Relaxed structures from a DFT study of these cases:
- MoO2Cl2 adsorbed on a full inhibitor layer of acetic acid (bound by AcOH → C2H3O2* + ½ H2; 6.7 per nm²) on bare Cu(111)
- the reaction [C2H3O2]* + MoO2Cl2 → Cl* + [C2H3O2]MoO2Cl* at a full inhibitor layer of acetic acid (bound by AcOH → C2H3O2* + ½ H2; 6.7 per nm²) on bare Cu(111)
- the reaction MoO2Cl2 → MoO2Cl* + Cl* at a full inhibitor layer of acetic acid (bound by AcOH → C2H3O2* + ½ H2; 6.7 per nm²) on bare Cu(111)
- MoO2Cl2 adsorbed on a full inhibitor layer of acetic acid (bound by AcOH → C2H3O2* + ½ H2; 6.7 per nm²), less one molecule per cell, on bare Cu(111)
- the reaction MoO2Cl2 → MoO2Cl* + Cl* at a full inhibitor layer of acetic acid (bound by AcOH → C2H3O2* + ½ H2; 6.7 per nm²), less one molecule per cell, on bare Cu(111)

They can include metastable forms and reference structures, such as a clean host or a free molecule. Learned potentials proposed many of the starting structures, and made any amorphous part.

A slab (C20Cl2Cu108H30MoO22), relaxed in r2SCAN+rVV10 with the first 54 atoms held:
183
Lattice="13.0813 0 0 -6.5407 11.3288 0 0 0 27.5" pbc="T T F"
Cu 2.907 0 6
Cu 7.267 0 6
Cu 11.628 0 6
Cu 0.727 1.259 6
Cu 5.087 1.259 6
Cu 9.448 1.259 6
Cu -1.454 2.518 6
Cu 2.907 2.518 6
Cu 7.267 2.518 6
Cu 0.727 3.776 6
Cu 5.087 3.776 6
Cu 9.448 3.776 6
Cu -1.454 5.035 6
Cu 2.907 5.035 6
Cu 7.267 5.035 6
Cu -3.634 6.294 6
Cu 0.727 6.294 6
Cu 5.087 6.294 6
Cu -1.454 7.553 6
Cu 2.907 7.553 6
Cu 7.267 7.553 6
Cu -3.634 8.811 6
Cu 0.727 8.811 6
Cu 5.087 8.811 6
Cu -5.814 10.07 6
Cu -1.453 10.07 6
Cu 2.907 10.07 6
Cu 1.454 0 8.055
Cu 5.814 0 8.055
Cu 10.174 0 8.055
Cu -0.727 1.259 8.055
Cu 3.634 1.259 8.055
Cu 7.994 1.259 8.055
Cu 1.454 2.518 8.055
Cu 5.814 2.518 8.055
Cu 10.174 2.518 8.055
Cu -0.727 3.776 8.055
Cu 3.634 3.776 8.055
Cu 7.994 3.776 8.055
Cu -2.907 5.035 8.055
Cu 1.454 5.035 8.055
Cu 5.814 5.035 8.055
Cu -0.727 6.294 8.055
Cu 3.634 6.294 8.055
Cu 7.994 6.294 8.055
Cu -2.907 7.553 8.055
Cu 1.454 7.553 8.055
Cu 5.814 7.553 8.055
Cu -5.087 8.811 8.055
Cu -0.727 8.811 8.055
Cu 3.634 8.811 8.055
Cu -2.907 10.07 8.055
Cu 1.454 10.07 8.055
Cu 5.814 10.07 8.055
Cu 6.516 1.241 10.071
Cu 10.905 1.242 10.13
Cu 4.344 2.488 10.141
Cu 8.735 2.505 10.08
Cu 2.16 3.736 10.087
Cu 6.543 3.744 10.081
Cu 10.895 3.757 10.143
Cu -0.018 5.002 10.123
Cu 4.359 5.012 10.076
Cu 8.692 5.009 10.092
Cu -2.184 6.273 10.072
Cu 2.16 6.287 10.094
Cu 6.519 6.283 10.122
Cu -0.005 7.537 10.058
Cu 4.348 7.541 10.133
Cu 8.692 7.559 10.084
Cu -2.208 8.803 10.127
Cu 2.194 8.8 10.083
Cu -0.022 10.048 10.056
Cu 4.362 10.063 10.15
Cu -2.204 11.313 10.123
Cu 2.193 11.313 10.091
Cu 2.167 1.246 10.157
Cu 0.001 2.489 10.166
Cu 6.532 8.796 10.151
Cu -4.383 10.049 10.164
Cu 6.54 11.312 10.188
Cu 2.896 5.027 12.025
Cu 9.437 6.268 12.014
Cu 0.723 8.812 12.033
Cu 0.706 11.278 12.028
Cu 9.433 1.253 12.121
Cu 7.28 2.436 12.062
Cu 5.118 3.741 12.094
Cu 7.244 4.983 12.133
Cu 0.709 6.293 12.11
Cu 5.012 6.272 12.146
Cu -1.443 7.534 12.07
Cu -1.432 10.034 12.133
Cu 11.589 0.001 12.209
Cu 5.111 1.235 12.176
Cu 2.938 2.547 12.195
Cu 11.624 2.522 12.168
Cu 0.727 3.792 12.168
Cu 9.41 3.801 12.154
Cu -1.514 5.025 12.172
Cu 2.845 7.523 12.156
Cu 7.262 7.474 12.165
Cu -3.622 8.747 12.198
Cu 5.06 8.781 12.156
Cu 7.252 10.014 12.236
Cu 2.86 10.056 12.156
Cu -3.622 11.29 12.151
Cu 0.756 1.246 12.251
O 8.359 1.72 13.808
O 6.167 4.188 13.817
O -0.321 7.14 13.755
O 1.14 4.302 14.04
O 2.323 9.878 14.043
O -0.899 10.161 14.01
O 11.367 0.235 14.148
O 5.513 1.075 14.1
O 11.568 2.466 14.103
O 3.121 3.249 14.083
O 9.028 3.829 14.129
O -1.614 5.363 14.148
O 4.851 5.969 14.106
O 7.704 6.933 14.052
O 2.499 7.639 14.088
O -3.44 8.068 14.074
O 5.125 8.762 14.086
O -3.615 11.327 14.077
O 1.071 1.247 14.209
O 7.125 9.761 14.189
C -0.899 6.302 14.546
C 8.592 2.741 14.558
C 2.18 3.895 14.633
C 5.552 5.043 14.559
C 8.754 7.357 14.624
C 2.401 8.765 14.644
C -0.905 11.267 14.633
C 2.052 0.64 14.721
C 11.49 1.362 14.704
C 6.108 9.233 14.714
C 8.272 2.563 16.008
C 5.709 4.886 16.034
H 9.403 5.919 16.004
C -0.659 6.517 16.006
C 8.974 6.925 16.046
H 7.185 2.492 16.087
C 2.312 4.255 16.084
H 2.622 5.304 16.126
C 2.327 8.8 16.145
C -0.691 11.197 16.116
C 2.257 0.702 16.207
C 11.548 1.381 16.205
H 0.416 6.471 16.18
C 6.049 9.135 16.213
H 5.36 3.895 16.329
H 6.768 4.95 16.281
H -0.992 7.523 16.27
H 0.381 11.096 16.297
H 3.211 1.196 16.401
H 8.674 1.618 16.37
H 1.275 8.76 16.437
H 12.506 0.954 16.505
H 5.787 8.114 16.492
H 2.745 9.732 16.522
H -1.189 10.317 16.523
H 10.764 0.749 16.623
H 5.498 0.771 16.609
H 11.467 2.397 16.585
H 8.638 3.392 16.609
H 3.056 3.644 16.588
H 1.343 4.167 16.574
H 5.152 5.65 16.571
H -1.172 5.771 16.606
H 8.029 6.872 16.582
H -3.413 7.589 16.554
H 2.844 7.943 16.573
H 5.251 9.788 16.57
H -4.211 11.016 16.601
H 1.463 1.25 16.709
H 6.991 9.428 16.671
O 4.88 2.472 18.256
O 7.241 1.175 18.88
Mo 6.188 2.413 19.333
Cl 7.283 4.405 19.303
Cl 5.446 2.073 21.444

A slab (C20Cl2Cu108H30MoO22), relaxed in r2SCAN+rVV10 with the first 54 atoms held:
183
Lattice="13.0813 0 0 -6.5407 11.3288 0 0 0 27.5" pbc="T T F"
Cu 2.907 0 6
Cu 7.267 0 6
Cu 11.628 0 6
Cu 0.727 1.259 6
Cu 5.087 1.259 6
Cu 9.448 1.259 6
Cu -1.454 2.518 6
Cu 2.907 2.518 6
Cu 7.267 2.518 6
Cu 0.727 3.776 6
Cu 5.087 3.776 6
Cu 9.448 3.776 6
Cu -1.454 5.035 6
Cu 2.907 5.035 6
Cu 7.267 5.035 6
Cu -3.634 6.294 6
Cu 0.727 6.294 6
Cu 5.087 6.294 6
Cu -1.454 7.553 6
Cu 2.907 7.553 6
Cu 7.267 7.553 6
Cu -3.634 8.811 6
Cu 0.727 8.811 6
Cu 5.087 8.811 6
Cu -5.814 10.07 6
Cu -1.453 10.07 6
Cu 2.907 10.07 6
Cu 1.454 0 8.055
Cu 5.814 0 8.055
Cu 10.174 0 8.055
Cu -0.727 1.259 8.055
Cu 3.634 1.259 8.055
Cu 7.994 1.259 8.055
Cu 1.454 2.518 8.055
Cu 5.814 2.518 8.055
Cu 10.174 2.518 8.055
Cu -0.727 3.776 8.055
Cu 3.634 3.776 8.055
Cu 7.994 3.776 8.055
Cu -2.907 5.035 8.055
Cu 1.454 5.035 8.055
Cu 5.814 5.035 8.055
Cu -0.727 6.294 8.055
Cu 3.634 6.294 8.055
Cu 7.994 6.294 8.055
Cu -2.907 7.553 8.055
Cu 1.454 7.553 8.055
Cu 5.814 7.553 8.055
Cu -5.087 8.811 8.055
Cu -0.727 8.811 8.055
Cu 3.634 8.811 8.055
Cu -2.907 10.07 8.055
Cu 1.454 10.07 8.055
Cu 5.814 10.07 8.055
Cu 10.902 1.244 10.129
Cu 6.518 1.25 10.064
Cu 4.348 2.487 10.135
Cu 8.738 2.516 10.082
Cu 2.171 3.728 10.084
Cu 6.545 3.752 10.08
Cu 10.9 3.762 10.148
Cu -0.013 5.009 10.109
Cu 4.342 5.009 10.096
Cu 8.702 5.026 10.11
Cu -2.178 6.274 10.083
Cu 2.162 6.277 10.087
Cu 6.512 6.277 10.122
Cu 4.349 7.536 10.129
Cu 8.686 7.549 10.086
Cu 0.006 7.558 10.069
Cu -2.21 8.801 10.118
Cu 2.189 8.795 10.082
Cu 6.533 8.791 10.149
Cu -0.023 10.049 10.069
Cu 4.366 10.06 10.135
Cu -2.208 11.311 10.123
Cu 2.193 11.322 10.081
Cu 2.167 1.242 10.154
Cu -0.005 2.484 10.154
Cu -4.388 10.05 10.161
Cu 6.537 11.307 10.184
Cu 0.709 11.316 12.012
Cu 9.433 1.268 12.126
Cu 7.288 2.456 12.064
Cu 5.121 3.731 12.094
Cu 0.725 3.752 12.124
Cu 2.866 5.008 12.061
Cu 7.245 4.988 12.137
Cu -3.615 6.294 12.052
Cu 0.696 6.321 12.085
Cu 2.856 7.505 12.127
Cu -1.423 7.554 12.065
Cu 5.046 8.774 12.146
Cu 0.748 8.857 12.093
Cu -1.446 10.032 12.136
Cu 2.888 10.072 12.116
Cu 0.748 1.239 12.238
Cu 5.119 1.222 12.158
Cu 2.966 2.506 12.195
Cu 11.625 2.517 12.175
Cu 9.428 3.825 12.154
Cu -1.47 5.019 12.184
Cu 5.002 6.25 12.159
Cu 7.229 7.459 12.166
Cu -3.65 8.757 12.168
Cu 7.236 10.004 12.243
Cu -3.636 11.277 12.161
Cu 5.041 11.326 12.204
O 8.394 1.765 13.834
O 6.167 4.151 13.845
O 1.607 4.569 13.792
O -0.307 7.18 13.757
O -3.456 7.647 13.897
O 1.909 9.668 13.851
O 11.277 0.21 14.143
O 5.539 1.035 14.067
O 11.55 2.434 14.117
O 9.051 3.885 14.125
O 4.799 5.895 14.12
O 7.519 6.931 14.119
O 2.536 7.534 14.089
O 5.069 8.764 14.077
O -1.083 10.116 14.055
O -3.672 11.322 14.097
O 1.013 1.244 14.202
O 3.181 3.034 14.188
O -1.422 5.291 14.176
O 7.086 9.732 14.201
C 8.624 2.796 14.569
C 2.36 3.891 14.582
C 5.508 4.976 14.577
C -0.821 6.312 14.559
C 8.657 7.182 14.588
C 2.257 8.654 14.563
C -0.972 11.234 14.632
C 1.984 0.631 14.726
C 11.438 1.329 14.71
C 6.061 9.206 14.715
C 8.314 2.635 16.021
C 2.212 4.204 16.039
H 9.464 5.907 16.035
C -0.641 6.597 16.017
C 8.941 6.868 16.025
C 2.291 8.865 16.043
H 7.233 2.525 16.111
C 5.606 4.792 16.06
C -0.723 11.213 16.112
C 2.142 0.661 16.221
C 11.504 1.329 16.211
H 2.451 5.26 16.181
H 0.428 6.595 16.236
H -1.011 7.602 16.227
C 5.999 9.068 16.211
H 5.299 3.776 16.315
H 1.167 4.057 16.318
H 2.772 9.818 16.262
H 0.358 11.119 16.258
H 8.757 1.715 16.4
H 6.649 4.903 16.358
H 1.266 8.926 16.417
H 12.459 0.887 16.497
H 3.154 0.99 16.456
H -3.483 7.621 16.456
H 2.812 8.049 16.539
H 5.684 8.054 16.458
H 10.719 0.706 16.637
H 5.492 0.811 16.578
H 11.443 2.341 16.604
H 8.653 3.489 16.604
H 4.988 5.517 16.583
H -1.149 5.86 16.633
H 8.021 6.784 16.597
H 5.242 9.753 16.596
H -1.21 10.356 16.573
H -4.513 10.976 16.607
H 1.421 1.322 16.694
H 2.858 3.583 16.653
H 6.957 9.293 16.674
O 8.934 0.064 18.251
Cl 6.409 1.871 19.245
Cl -0.051 9.511 19.302
Mo 7.764 0.058 19.477
O 8.511 0.097 20.984

A slab (C20Cl2Cu108H30MoO22), relaxed in r2SCAN+rVV10 with the first 54 atoms held:
183
Lattice="13.0813 0 0 -6.5407 11.3288 0 0 0 27.5" pbc="T T F"
Cu 2.907 0 6
Cu 7.267 0 6
Cu 11.628 0 6
Cu 0.727 1.259 6
Cu 5.087 1.259 6
Cu 9.448 1.259 6
Cu -1.454 2.518 6
Cu 2.907 2.518 6
Cu 7.267 2.518 6
Cu 0.727 3.776 6
Cu 5.087 3.776 6
Cu 9.448 3.776 6
Cu -1.454 5.035 6
Cu 2.907 5.035 6
Cu 7.267 5.035 6
Cu -3.634 6.294 6
Cu 0.727 6.294 6
Cu 5.087 6.294 6
Cu -1.454 7.553 6
Cu 2.907 7.553 6
Cu 7.267 7.553 6
Cu -3.634 8.811 6
Cu 0.727 8.811 6
Cu 5.087 8.811 6
Cu -5.814 10.07 6
Cu -1.453 10.07 6
Cu 2.907 10.07 6
Cu 1.454 0 8.055
Cu 5.814 0 8.055
Cu 10.174 0 8.055
Cu -0.727 1.259 8.055
Cu 3.634 1.259 8.055
Cu 7.994 1.259 8.055
Cu 1.454 2.518 8.055
Cu 5.814 2.518 8.055
Cu 10.174 2.518 8.055
Cu -0.727 3.776 8.055
Cu 3.634 3.776 8.055
Cu 7.994 3.776 8.055
Cu -2.907 5.035 8.055
Cu 1.454 5.035 8.055
Cu 5.814 5.035 8.055
Cu -0.727 6.294 8.055
Cu 3.634 6.294 8.055
Cu 7.994 6.294 8.055
Cu -2.907 7.553 8.055
Cu 1.454 7.553 8.055
Cu 5.814 7.553 8.055
Cu -5.087 8.811 8.055
Cu -0.727 8.811 8.055
Cu 3.634 8.811 8.055
Cu -2.907 10.07 8.055
Cu 1.454 10.07 8.055
Cu 5.814 10.07 8.055
Cu 4.345 0.004 10.08
Cu 2.153 1.243 10.098
Cu 6.523 1.215 10.097
Cu 10.917 1.24 10.115
Cu 4.353 2.518 10.106
Cu 8.734 2.499 10.08
Cu 6.524 3.744 10.067
Cu 2.151 3.771 10.105
Cu -0.028 5.011 10.138
Cu 4.343 5.026 10.127
Cu 8.701 5.001 10.107
Cu -2.207 6.258 10.099
Cu 2.168 6.261 10.135
Cu 6.527 6.28 10.105
Cu 0.006 7.535 10.075
Cu 4.355 7.543 10.109
Cu 8.706 7.537 10.078
Cu -2.194 8.803 10.051
Cu 2.182 8.8 10.118
Cu 6.539 8.798 10.127
Cu -4.39 10.046 10.12
Cu 0.005 10.047 10.061
Cu 2.175 11.289 10.13
Cu 0.003 2.493 10.171
Cu 10.899 3.761 10.16
Cu 4.348 10.076 10.156
Cu 6.538 11.311 10.204
Cu -1.485 7.538 12.028
Cu -1.479 10.07 12.021
Cu 9.422 1.224 12.099
Cu 5.099 1.267 12.146
Cu 7.287 2.426 12.055
Cu 2.901 2.513 12.07
Cu 5.115 3.751 12.145
Cu 7.23 4.939 12.086
Cu 9.376 6.24 12.104
Cu 0.684 6.298 12.13
Cu 5.076 6.302 12.141
Cu 2.887 7.534 12.102
Cu 7.285 7.499 12.137
Cu -3.596 8.774 12.082
Cu 0.698 8.804 12.105
Cu 5.101 8.811 12.107
Cu -3.617 11.303 12.068
Cu 11.611 0.028 12.236
Cu 11.598 2.519 12.163
Cu 9.387 3.705 12.168
Cu 0.705 3.789 12.182
Cu 2.925 4.983 12.178
Cu -1.536 5.056 12.225
Cu 7.291 10.011 12.242
Cu 2.883 10.073 12.249
Cu 0.711 11.312 12.172
Cu 0.791 1.249 12.264
O 6.309 4.272 13.89
O 8.301 6.851 13.935
Cl -0.329 9.928 13.925
O 4.742 1.892 13.993
O 0.204 6.836 13.956
O 2.757 7.598 13.998
O -3.145 8.372 13.984
O 5.174 8.872 14.009
O -3.5 11.142 13.979
O -1.432 2.526 14.097
O 9.174 3.954 14.108
O 0.821 4.065 14.114
O 3.01 4.535 14.119
O 5.314 6.258 14.094
O 11.64 0.295 14.189
O 1.358 1.271 14.212
O -1.679 5.648 14.157
O 7.238 9.676 14.232
O 2.624 9.83 14.202
C 5.912 5.28 14.578
C -0.773 6.39 14.623
C -3.987 7.637 14.555
C 2.228 0.476 14.671
C 11.766 1.433 14.717
C 1.904 4.321 14.695
C 2.635 8.656 14.673
C 6.133 9.281 14.701
O 6.631 1.378 15.008
C 5.449 1.865 15.023
C 9.286 3.297 15.144
O 9.029 2.023 15.19
H 4.202 3.239 16.022
C 6.202 5.305 16.049
C -0.832 6.859 16.05
H -1.151 7.904 16.03
H -2.457 4.584 16.06
C -4.052 7.676 16.051
C 2.434 8.467 16.148
C 2.302 0.248 16.156
C 12.063 1.502 16.186
C 1.868 4.348 16.2
C 5.878 9.271 16.183
C 4.865 2.419 16.283
H 6.764 6.212 16.261
H -0.242 0.781 16.425
C 9.773 3.987 16.381
H 6.77 4.437 16.37
H -3.726 6.717 16.45
H 2.57 7.419 16.408
H 7.999 7.832 16.361
H -3.424 8.473 16.439
H 1.42 8.785 16.399
H 5.096 10.007 16.378
H -4.971 10.804 16.387
H -3.258 11.196 16.431
H -0.694 2.504 16.454
H 0.898 4.697 16.545
H 0.165 6.842 16.483
H 5.486 8.294 16.467
Mo 7.979 0.987 16.561
H 1.993 3.326 16.562
H 2.667 4.966 16.604
H 5.264 5.361 16.603
H 2.045 1.14 16.724
H -1.521 6.282 16.659
H 3.107 9.102 16.716
H 11.174 1.223 16.752
H 4.285 1.635 16.766
H 8.997 4.656 16.753
H 6.756 9.51 16.778
O 9.303 0.014 16.959
H 5.627 2.736 16.989
H 10.044 3.296 17.172
Cl -0.229 10.849 17.299
O 7.878 2.194 17.733

A slab (C20Cl2Cu108H30MoO22), relaxed in r2SCAN+rVV10 with the first 54 atoms held:
183
Lattice="13.0813 0 0 -6.5407 11.3288 0 0 0 27.5" pbc="T T F"
Cu 2.907 0 6
Cu 7.267 0 6
Cu 11.628 0 6
Cu 0.727 1.259 6
Cu 5.087 1.259 6
Cu 9.448 1.259 6
Cu -1.454 2.518 6
Cu 2.907 2.518 6
Cu 7.267 2.518 6
Cu 0.727 3.776 6
Cu 5.087 3.776 6
Cu 9.448 3.776 6
Cu -1.454 5.035 6
Cu 2.907 5.035 6
Cu 7.267 5.035 6
Cu -3.634 6.294 6
Cu 0.727 6.294 6
Cu 5.087 6.294 6
Cu -1.454 7.553 6
Cu 2.907 7.553 6
Cu 7.267 7.553 6
Cu -3.634 8.811 6
Cu 0.727 8.811 6
Cu 5.087 8.811 6
Cu -5.814 10.07 6
Cu -1.453 10.07 6
Cu 2.907 10.07 6
Cu 1.454 0 8.055
Cu 5.814 0 8.055
Cu 10.174 0 8.055
Cu -0.727 1.259 8.055
Cu 3.634 1.259 8.055
Cu 7.994 1.259 8.055
Cu 1.454 2.518 8.055
Cu 5.814 2.518 8.055
Cu 10.174 2.518 8.055
Cu -0.727 3.776 8.055
Cu 3.634 3.776 8.055
Cu 7.994 3.776 8.055
Cu -2.907 5.035 8.055
Cu 1.454 5.035 8.055
Cu 5.814 5.035 8.055
Cu -0.727 6.294 8.055
Cu 3.634 6.294 8.055
Cu 7.994 6.294 8.055
Cu -2.907 7.553 8.055
Cu 1.454 7.553 8.055
Cu 5.814 7.553 8.055
Cu -5.087 8.811 8.055
Cu -0.727 8.811 8.055
Cu 3.634 8.811 8.055
Cu -2.907 10.07 8.055
Cu 1.454 10.07 8.055
Cu 5.814 10.07 8.055
Cu 6.532 1.238 10.094
Cu 10.891 1.228 10.112
Cu 2.171 1.253 10.112
Cu -0.006 2.499 10.055
Cu 4.338 2.504 10.097
Cu 8.692 2.501 10.127
Cu 10.885 3.748 10.115
Cu 2.184 3.76 10.085
Cu 6.534 3.764 10.098
Cu -0.02 5.029 10.073
Cu 4.339 5.043 10.113
Cu 8.706 5.016 10.143
Cu -2.199 6.264 10.117
Cu 2.164 6.285 10.106
Cu 4.375 7.531 10.129
Cu -0.015 7.556 10.08
Cu -2.206 8.775 10.094
Cu 2.172 8.798 10.081
Cu -4.364 10.04 10.14
Cu 4.371 10.048 10.125
Cu -0.002 10.06 10.059
Cu -2.192 11.321 10.079
Cu 2.176 11.324 10.132
Cu 6.539 11.291 10.138
Cu 6.535 6.288 10.165
Cu 8.692 7.527 10.153
Cu 6.562 8.802 10.165
Cu 0.72 3.788 12.027
Cu -1.5 10.057 12.032
Cu 2.927 0.029 12.093
Cu 0.744 1.278 12.09
Cu 5.056 1.255 12.099
Cu -1.416 2.473 12.084
Cu 5.038 3.781 12.059
Cu -1.457 4.945 12.142
Cu 2.827 5.049 12.148
Cu 0.681 6.311 12.09
Cu -1.451 7.507 12.126
Cu 2.895 7.506 12.099
Cu 0.699 8.821 12.09
Cu 5.109 8.774 12.135
Cu 2.892 10.094 12.111
Cu 0.716 11.31 12.139
Cu 9.427 1.227 12.184
Cu 7.238 2.463 12.156
Cu 2.897 2.553 12.185
Cu 9.441 3.732 12.15
Cu 7.258 4.969 12.161
Cu 5.05 6.23 12.224
Cu 9.453 6.233 12.163
Cu -3.609 8.761 12.167
Cu -5.762 10.1 12.247
Cu 5.059 11.289 12.181
Cu 7.261 7.523 12.257
O 2.519 8.789 13.598
O -0.129 2.05 13.773
O 5.968 2.072 13.768
O 9.652 2.634 13.883
O -0.217 6.833 13.884
Cl -0.328 9.994 13.923
O 3.134 0.057 14.014
O 11.684 0.251 14.145
O 7.084 4.726 14.095
O -1.076 4.782 14.12
O 2.234 4.975 14.064
O -3.466 6.357 14.104
O -3.217 8.576 14.095
O 5.146 8.764 14.061
O 2.901 2.839 14.158
O 5.044 5.658 14.159
O 7.097 7.693 14.249
O -5.428 10.448 14.203
C 12.391 1.186 14.557
C -0.592 5.835 14.595
C 2.556 3.925 14.694
C 6.063 5.143 14.706
C -3.338 7.469 14.684
C 6.112 8.311 14.734
C -4.352 10.893 14.688
C 2.584 9.134 14.842
C 6.276 1.557 14.912
O 7.439 1.178 15.14
C 9.625 2.612 15.138
O 2.544 10.337 15.143
H 9.23 4.701 15.335
H 3.231 7.205 15.437
H 4.286 1.872 15.583
O 9.847 1.52 15.771
C 2.633 8.026 15.834
C 5.204 1.415 15.933
C -0.438 1.393 16.017
C 9.417 3.832 15.955
H 1.607 7.674 15.953
H 5.046 0.345 16.072
C -0.395 5.961 16.075
H 0.638 1.395 16.181
C 2.496 3.971 16.198
C 6.072 5.009 16.205
C -3.317 7.486 16.187
C 6.004 8.508 16.22
C -4.16 10.857 16.18
H -0.807 2.38 16.298
H 0.651 5.741 16.282
H -0.583 6.981 16.402
H 5.547 9.475 16.424
H -3.29 10.238 16.394
H 2.606 0.529 16.548
H 1.504 3.64 16.513
H 6.287 3.978 16.486
H -4.264 7.903 16.525
H -2.522 8.139 16.546
H 12.158 0.633 16.623
H 3.228 3.298 16.638
H 10.312 3.972 16.567
H 2.656 4.985 16.558
H -1.015 5.254 16.622
H 5.127 5.323 16.639
H 6.882 5.626 16.599
H -3.204 6.487 16.598
H 5.346 7.739 16.627
H 8.598 3.642 16.651
H 6.969 8.424 16.711
H -5.036 10.463 16.688
H 2.994 8.381 16.797
Mo 8.654 0.342 16.868
H 5.55 1.806 16.891
Cl 0.413 10.11 17.303
O 3.381 10.997 17.758
O 8.018 1.564 17.853

A slab (C20Cu108H30O20), relaxed in r2SCAN+rVV10 with the first 54 atoms held:
178
Lattice="13.0813 0 0 -6.5407 11.3288 0 0 0 25" pbc="T T F"
Cu 2.907 0 6
Cu 7.267 0 6
Cu 11.628 0 6
Cu 0.727 1.259 6
Cu 5.087 1.259 6
Cu 9.448 1.259 6
Cu -1.454 2.518 6
Cu 2.907 2.518 6
Cu 7.267 2.518 6
Cu 0.727 3.776 6
Cu 5.087 3.776 6
Cu 9.448 3.776 6
Cu -1.454 5.035 6
Cu 2.907 5.035 6
Cu 7.267 5.035 6
Cu -3.634 6.294 6
Cu 0.727 6.294 6
Cu 5.087 6.294 6
Cu -1.454 7.553 6
Cu 2.907 7.553 6
Cu 7.267 7.553 6
Cu -3.634 8.811 6
Cu 0.727 8.811 6
Cu 5.087 8.811 6
Cu -5.814 10.07 6
Cu -1.453 10.07 6
Cu 2.907 10.07 6
Cu 1.454 0 8.056
Cu 5.814 0 8.056
Cu 10.174 0 8.056
Cu -0.727 1.259 8.056
Cu 3.634 1.259 8.056
Cu 7.994 1.259 8.056
Cu 1.454 2.518 8.056
Cu 5.814 2.518 8.056
Cu 10.174 2.518 8.056
Cu -0.727 3.776 8.056
Cu 3.634 3.776 8.056
Cu 7.994 3.776 8.056
Cu -2.907 5.035 8.056
Cu 1.454 5.035 8.056
Cu 5.814 5.035 8.056
Cu -0.727 6.294 8.056
Cu 3.634 6.294 8.056
Cu 7.994 6.294 8.056
Cu -2.907 7.553 8.056
Cu 1.454 7.553 8.056
Cu 5.814 7.553 8.056
Cu -5.087 8.811 8.056
Cu -0.727 8.811 8.056
Cu 3.634 8.811 8.056
Cu -2.907 10.07 8.056
Cu 1.454 10.07 8.056
Cu 5.814 10.07 8.056
Cu 2.167 1.241 10.148
Cu 6.529 1.242 10.088
Cu 10.883 1.221 10.075
Cu 0.006 2.495 10.076
Cu 4.345 2.483 10.098
Cu 8.717 2.522 10.078
Cu 2.181 3.748 10.088
Cu 6.543 3.763 10.087
Cu 10.875 3.768 10.085
Cu -0.009 5.021 10.071
Cu 4.334 5.038 10.099
Cu -2.206 6.276 10.121
Cu 2.165 6.285 10.107
Cu -0.024 7.545 10.08
Cu 4.37 7.53 10.134
Cu -2.2 8.789 10.135
Cu 2.188 8.792 10.063
Cu -0.013 10.046 10.071
Cu 4.375 10.057 10.132
Cu -2.196 11.314 10.117
Cu 2.159 11.302 10.09
Cu 8.704 5.027 10.166
Cu 6.531 6.287 10.163
Cu 8.692 7.533 10.169
Cu 6.557 8.805 10.161
Cu -4.365 10.041 10.152
Cu 6.545 11.307 10.156
Cu 11.609 2.482 12.012
Cu 5.072 3.763 12.029
Cu 2.931 0.002 12.142
Cu 9.416 1.221 12.063
Cu 7.264 2.498 12.091
Cu 0.715 3.77 12.075
Cu -1.441 4.949 12.094
Cu 2.832 5.036 12.129
Cu 0.684 6.303 12.093
Cu 2.892 7.512 12.123
Cu 0.724 8.78 12.062
Cu 5.079 8.796 12.137
Cu -1.448 10.034 12.114
Cu 2.895 10.086 12.108
Cu 0.691 11.268 12.096
Cu 11.596 0.007 12.182
Cu 0.712 1.307 12.182
Cu 5.106 1.298 12.15
Cu 2.932 2.531 12.165
Cu 9.481 3.736 12.181
Cu 7.248 4.984 12.179
Cu 5.028 6.23 12.21
Cu 9.453 6.244 12.196
Cu -1.436 7.51 12.153
Cu 7.239 7.525 12.249
Cu -3.598 8.771 12.196
Cu -5.797 10.089 12.227
O 2.233 8.844 13.542
O 8.27 1.63 13.732
O -0.403 10.498 13.804
O -0.395 6.89 13.943
O 11.421 0.68 14.046
O -1.023 4.744 14.03
O 2.018 4.793 13.989
O 2.917 0.005 14.072
O 5.442 1.268 14.133
O 0.269 1.831 14.081
O 3.096 2.836 14.117
O 6.869 4.529 14.066
O 4.918 5.636 14.146
O -3.528 6.345 14.15
O -3.273 8.572 14.134
O 5.034 8.73 14.064
O 9.573 3.388 14.172
O 6.973 7.62 14.229
O -5.641 10.368 14.19
C 8.863 2.438 14.549
C 5.772 0.146 14.563
C -0.782 1.38 14.626
C 2.514 3.815 14.636
C -0.711 5.825 14.579
C 5.85 4.963 14.672
C -3.453 7.465 14.717
C 5.98 8.214 14.724
C -4.619 10.896 14.705
C 2.338 9.003 14.873
H 3.239 7.104 15.221
H 1.502 7.135 15.393
O 2.351 10.094 15.394
C 2.408 7.699 15.608
C 8.641 2.158 15.999
C -0.759 11.186 16.03
C 12.049 1.748 16.06
H -1.452 2.759 16.06
C 2.36 3.82 16.132
C 5.74 4.601 16.128
C -0.697 5.861 16.08
H 8.919 1.12 16.195
H 7.573 2.254 16.202
H 5.508 3.533 16.179
C -3.571 7.514 16.216
C 5.837 8.296 16.218
H -1.344 10.279 16.198
C -4.568 11.055 16.2
H 0.268 10.973 16.333
H 2.144 0.78 16.425
H 1.362 3.435 16.355
H 0.146 5.265 16.429
H 11.337 1.064 16.515
H 2.439 4.832 16.527
H -1.61 5.398 16.452
H -0.594 6.876 16.455
H 5.066 7.588 16.527
H -4.353 8.226 16.47
H 5.489 9.293 16.489
H 5.366 0.687 16.597
H -0.1 1.762 16.622
H 9.202 2.845 16.627
H 3.095 3.165 16.592
H 6.699 4.763 16.618
H 4.952 5.163 16.622
H 9.273 6.535 16.624
H -2.642 7.887 16.648
H -3.714 10.498 16.587
H 2.512 7.872 16.678
H 6.762 8.048 16.73
H -5.484 10.708 16.674
